Relaxed structures: R-3m LiCoO2(0001) on P42/mnm SnO2(101)

4 cells of LiCoO2(0001) on 1 of SnO2(101), with [1-100] along [010]; the film is strained by +2.2% and −2.1% in the plane and +0.0% along its normal. The learned potential PET-MAD placed the film on the substrate, for up to three pairs of terminations. DFT then relaxed up to 6 Å on each side of the interface, with the rest of the substrate held and the rest of the film rigid, and the same atoms of each slab alone.

The interface (16 Co, 16 Li, 60 O and 14 Sn atoms), relaxed in r2SCAN+rVV10:
106
Lattice="4.7519 0 0 0 5.7317 0 0 0 51.2" pbc="T T F"
O 1.494 3.851 6.85
O 0.876 0.989 6.851
Sn 2.195 2.227 7.724
Sn 0.182 5.092 7.724
O 3.286 0.513 8.422
O 3.84 3.379 8.424
O 1.455 2.027 9.605
O 0.92 4.892 9.606
Sn 2.407 0.357 10.331
Sn 4.72 3.222 10.331
O 3.3 4.433 11.15
O 3.825 1.568 11.152
O 1.452 0.232 12.179
O 0.923 3.098 12.179
Sn 0 1.436 12.991
Sn 2.376 4.302 12.991
O 3.3 2.64 13.803
O 3.828 5.506 13.803
O 0.923 1.306 14.836
O 1.452 4.172 14.836
Sn 2.376 2.51 15.648
Sn 0 5.376 15.648
O 3.3 0.848 16.46
O 3.828 3.714 16.46
O 1.452 2.38 17.493
O 0.923 5.246 17.493
Sn 2.376 0.718 18.305
Sn 0 3.584 18.305
O 3.828 1.922 19.117
O 3.3 4.788 19.117
O 1.452 0.585 20.153
O 0.925 3.451 20.153
Sn 0.025 1.788 20.958
Sn 2.352 4.654 20.958
O 3.801 0.139 21.742
O 3.327 3.004 21.741
O 0.927 1.624 22.868
O 1.45 4.49 22.868
Sn 2.507 2.781 23.577
Sn 4.622 5.647 23.578
O 3.346 1.208 24.503
O 3.784 4.073 24.5
Li 3.537 1.306 26.36
Li 3.61 4.171 26.359
O 2.002 1.308 27.514
O 4.34 2.733 27.472
O 2.011 4.165 27.501
O 4.346 5.607 27.459
Co 0.397 4.169 28.447
Co 0.393 1.304 28.452
Co 2.758 2.737 28.484
Co 2.759 5.602 28.476
O 3.548 1.301 29.499
O 1.149 2.739 29.485
O 3.552 4.172 29.495
O 1.154 5.6 29.481
Li 1.971 1.302 30.775
Li 4.343 2.737 30.769
Li 1.97 4.17 30.774
Li 4.343 5.601 30.767
O 0.404 1.304 32.078
O 2.78 2.737 32.078
O 0.404 4.17 32.078
O 2.78 5.602 32.078
Co 3.553 1.303 33.099
Co 1.177 2.736 33.099
Co 3.553 4.169 33.099
Co 1.177 5.602 33.099
O 1.95 1.303 34.119
O 4.326 2.736 34.119
O 1.95 4.169 34.119
O 4.326 5.602 34.119
Li 0.386 1.303 35.41
Li 2.762 2.736 35.41
Li 0.386 4.169 35.41
Li 2.762 5.602 35.41
O 3.572 1.304 36.7
O 1.196 2.737 36.7
O 3.572 4.17 36.7
O 1.196 5.602 36.7
Co 1.969 1.303 37.72
Co 4.345 2.736 37.72
Co 1.969 4.169 37.72
Co 4.345 5.602 37.72
O 0.366 1.303 38.74
O 2.742 2.736 38.74
O 0.366 4.169 38.74
O 2.742 5.602 38.74
Li 1.181 2.736 40.046
Li 1.181 5.602 40.046
Li 3.562 1.302 40.054
Li 3.562 4.168 40.054
O 4.353 2.737 41.346
O 4.353 5.603 41.346
O 2.008 1.304 41.359
O 2.008 4.17 41.359
Co 0.397 1.304 42.346
Co 0.397 4.17 42.346
Co 2.755 2.736 42.388
Co 2.755 5.602 42.388
O 1.152 2.737 43.349
O 1.152 5.603 43.349
O 3.557 1.303 43.407
O 3.557 4.169 43.407
Li 4.358 2.737 44.291
Li 4.358 5.603 44.291

The strained slab of R-3m LiCoO2(0001) alone (16 Co, 16 Li and 32 O atoms), relaxed in r2SCAN+rVV10:
64
Lattice="4.7519 0 0 0 5.7317 0 0 0 32" pbc="T T F"
Li 3.572 1.301 7.122
Li 3.572 4.167 7.122
O 4.345 2.734 8.016
O 4.345 5.599 8.016
O 2.001 1.3 8.064
O 2.001 4.166 8.064
Co 0.399 1.301 9.039
Co 0.399 4.167 9.039
Co 2.753 2.733 9.069
Co 2.753 5.599 9.069
O 3.55 1.301 10.08
O 1.15 2.733 10.066
O 3.55 4.167 10.08
O 1.15 5.599 10.066
Li 1.979 1.301 11.379
Li 4.346 2.734 11.368
Li 1.979 4.167 11.379
Li 4.346 5.6 11.368
O 0.41 1.301 12.67
O 2.786 2.734 12.67
O 0.41 4.167 12.67
O 2.786 5.599 12.67
Co 3.56 1.3 13.69
Co 1.184 2.733 13.69
Co 3.56 4.166 13.69
Co 1.184 5.599 13.69
O 1.957 1.3 14.71
O 4.333 2.733 14.71
O 1.957 4.166 14.71
O 4.333 5.599 14.71
Li 0.392 1.3 16.001
Li 2.768 2.733 16.001
Li 0.392 4.166 16.001
Li 2.768 5.599 16.001
O 3.578 1.301 17.291
O 1.202 2.734 17.291
O 3.578 4.167 17.291
O 1.202 5.599 17.291
Co 1.976 1.3 18.312
Co 4.352 2.733 18.312
Co 1.976 4.166 18.312
Co 4.352 5.599 18.312
O 0.373 1.3 19.332
O 2.749 2.733 19.332
O 0.373 4.166 19.332
O 2.749 5.599 19.332
Li 3.568 1.299 20.646
Li 1.188 2.734 20.638
Li 3.568 4.165 20.646
Li 1.188 5.599 20.638
O 4.359 2.735 21.937
O 4.359 5.6 21.937
O 2.014 1.301 21.951
O 2.014 4.167 21.951
Co 0.403 1.301 22.938
Co 0.403 4.167 22.938
Co 2.761 2.733 22.979
Co 2.761 5.599 22.979
O 1.158 2.734 23.941
O 1.158 5.6 23.941
O 3.563 1.3 23.998
O 3.563 4.166 23.998
Li 4.364 2.734 24.883
Li 4.364 5.6 24.883
